Relaxed structures from a DFT study of WF6 adsorbed on fluorinated bixbyite Y2O3(111), with 3.1 bridging F per nm²

They can include metastable forms and reference structures, such as a clean host or a free molecule. Learned potentials proposed many of the starting structures, and made any amorphous part.

A slab (F18O66WY48), relaxed in r2SCAN+rVV10 with the first 43 atoms held:
133
Lattice="14.9658 0 0 -7.4829 12.9608 0 0 0 30" pbc="T T F"
F 4.047 0.017 5.001
F 12.923 3.493 5
F 5.474 9.456 5.006
F 0.049 6.609 5.212
F -1.782 9.61 5.212
F 1.732 9.696 5.212
O 3.622 6.319 5.573
O -3.82 6.661 5.574
O 0.197 12.935 5.573
O 10.936 0.109 5.799
O 9.258 3.16 5.781
O 2.113 3.43 5.799
O 5.593 3.358 5.781
O 7.597 6.435 5.781
O 9.4 9.412 5.8
Y -1.974 5.538 6.064
Y 3.67 8.479 6.064
Y -1.698 11.896 6.064
Y 3.773 2.04 6.223
Y 7.346 2.067 6.154
Y 11.31 2.242 6.223
Y 9.499 5.325 6.154
Y 5.602 5.561 6.154
Y 7.366 8.671 6.223
Y 0 8.637 6.348
Y 1.764 5.469 6.401
Y -3.626 8.694 6.401
Y 1.86 11.75 6.401
Y 0.272 2.369 6.498
Y -5.563 11.536 6.499
Y 5.291 12.004 6.497
O 1.866 0.789 6.745
O 13.347 1.215 6.743
O 7.237 10.947 6.746
O 5.519 0.789 7.097
O 11.52 4.381 7.097
O -0.263 4.499 7.071
O 5.409 7.783 7.095
O 3.713 10.479 7.072
O -3.451 10.934 7.072
O -1.658 7.551 7.281
O 1.77 7.746 7.28
O -0.112 10.617 7.281
O 7.593 2.328 8.311
O 5.718 5.239 8.308
O 9.176 5.425 8.326
O 11.023 1.951 8.47
O 3.653 2.431 8.458
O 7.78 8.571 8.484
O 2.047 5.152 8.609
O -4.044 8.6 8.631
O 1.99 12.153 8.61
O 0.25 2.137 8.71
O -5.75 11.675 8.705
O 5.494 12.101 8.707
Y 2.119 0.933 9.089
Y 13.097 1.359 9.087
Y 7.238 10.659 9.086
Y 5.633 1.345 9.191
Y 10.992 4.215 9.205
Y 5.851 7.407 9.191
Y 0.009 4.318 9.286
Y -3.74 10.792 9.281
Y 3.724 10.796 9.275
Y 7.487 4.331 9.381
Y 9.137 1.212 9.457
Y 3.976 4.432 9.465
Y 1.883 7.288 9.504
Y 9.35 7.292 9.548
Y -2.093 7.68 9.503
Y 0.218 10.921 9.506
O -0.214 6.475 9.882
O 1.969 9.516 9.874
O -1.763 9.897 9.879
O 4.032 0.02 9.984
O 12.941 3.473 9.976
O 5.473 9.467 9.957
O 7.197 0.038 10.158
O 11.327 6.219 10.219
O 3.942 6.689 10.167
O 5.778 3.239 10.378
O 9.278 3.425 10.444
O 7.403 6.337 10.44
O 13.203 0.846 11.304
O 1.649 1.095 11.322
O 7.625 10.992 11.306
O 0.284 4.094 11.484
O -4.102 10.667 11.459
O 3.754 11.134 11.476
O 9.535 0.797 11.565
O 3.432 4.269 11.564
O 9.486 7.744 11.725
O 1.646 7.467 11.816
O -1.768 7.811 11.845
O 0.178 10.615 11.825
Y -0.153 6.203 12.127
Y 2.165 9.65 12.118
Y 5.59 9.892 12.147
Y -2.005 10.026 12.129
Y -1.754 3.143 12.18
Y -3.885 12.903 12.183
Y -7.476 12.954 12.248
Y 3.636 6.431 12.389
Y 0.058 12.839 12.388
Y 11.34 0.104 12.544
Y 9.325 2.82 12.545
Y 1.949 3.078 12.545
Y 5.436 3.32 12.532
Y -3.559 6.729 12.487
Y 7.535 6.679 12.64
Y 9.189 9.728 12.562
O 7.277 2.089 12.796
O -2.042 5.189 12.773
O 4.015 8.568 12.786
O -1.973 12.133 12.803
O 5.674 5.512 12.878
O 3.793 1.963 13.044
O 11.382 2.25 12.991
O 7.231 8.746 12.959
O 9.402 5.113 13.259
F -0.055 2.023 13.385
F 5.743 11.895 13.384
F -5.699 11.976 13.399
F 1.804 5.239 13.501
F -3.707 8.956 13.452
F 2.033 11.914 13.513
F 10.886 6.49 14.722
F 8.525 6.872 14.721
F 9.227 3.211 14.872
W 9.484 5.141 15.11
F 7.693 4.8 15.517
F 11.055 4.343 15.678
F 9.502 5.929 16.795
